Relaxed point defects in La2SeS2 (Pnma)

Each is one defect in a periodic cell, named by the atoms that it adds and removes. Nearby atoms may have rearranged, and its site needn't be the most stable one. Unless it was free, the lattice is the bulk crystal's, which may come from another functional.

One interstitial H atom (HLa32S32Se16, charge +1), loosely relaxed in r2SCAN:
81
Lattice="7.7884 -8.3357 0 7.7884 8.3357 0 0 0 16.1506" pbc="T T T"
La 5.86 -5.208 0.7
La 13.648 -1.031 0.699
La 5.769 -1.099 0.754
La 5.812 3.21 0.787
S 8.729 -0.969 1.045
S 8.791 -5.196 1.117
S 1.005 -1.043 1.123
S 8.754 3.09 1.088
Se 3.951 -3.168 1.793
Se 11.736 -3.075 1.791
Se 11.781 1.046 1.78
Se 3.987 1.059 1.777
La 8.902 1.047 3.34
La 8.901 -3.124 3.356
La 1.118 1.046 3.359
La 8.911 5.213 3.359
S 6.642 -5.207 3.535
S 6.636 -1.052 3.538
S 14.43 -1.04 3.535
S 6.639 3.148 3.555
S 10.525 -1.032 4.548
S 10.532 -5.202 4.555
S 2.746 -1.039 4.557
S 10.531 3.118 4.554
La 5.013 -3.131 4.763
La 5.014 1.042 4.761
La 12.808 1.045 4.759
La 5.009 5.227 4.767
Se 7.869 -7.293 6.315
Se 7.869 -3.123 6.311
Se 7.864 1.042 6.31
Se 7.871 5.212 6.314
S 4.888 -5.216 6.976
S 4.888 -1.042 6.977
S 12.672 -1.035 6.974
S 4.887 3.125 6.977
La 9.729 -5.208 7.39
La 1.941 -1.042 7.395
La 9.73 -1.039 7.391
La 9.732 3.125 7.389
La 5.88 -3.131 8.764
La 5.879 1.04 8.77
La 13.671 1.042 8.78
La 5.879 5.216 8.762
S 2.934 -3.13 9.193
S 10.721 -3.123 9.193
S 2.937 1.043 9.196
S 10.714 1.043 9.205
Se 7.745 -5.209 9.856
Se 7.744 -1.045 9.861
Se 7.747 3.128 9.853
Se 7.744 7.294 9.859
La 10.589 -5.218 11.394
La 2.8 -1.041 11.408
La 10.591 -1.04 11.417
La 10.599 3.12 11.413
S 5.072 -3.137 11.601
S 12.86 1.046 11.617
S 5.091 1.05 11.615
S 5.072 5.223 11.601
S 8.983 -3.137 12.642
S 1.184 1.044 12.638
S 8.976 5.21 12.632
S 8.961 1.039 12.712
La 6.729 3.194 12.748
La 6.71 -5.214 12.819
La 6.693 -1.088 12.766
La 14.491 -1.027 12.818
Se 11.659 -1.067 14.388
Se 3.838 -1.044 14.397
Se 3.859 3.121 14.399
Se 11.667 3.161 14.383
H 5.342 1.482 14.71
S 6.82 -3.111 15.049
S 6.652 1.07 15.03
S 6.828 -7.291 15.051
S 6.826 5.206 15.052
La 9.748 -3.106 15.481
La 1.96 1.038 15.481
La 9.929 1.063 15.488
La 9.757 5.208 15.473
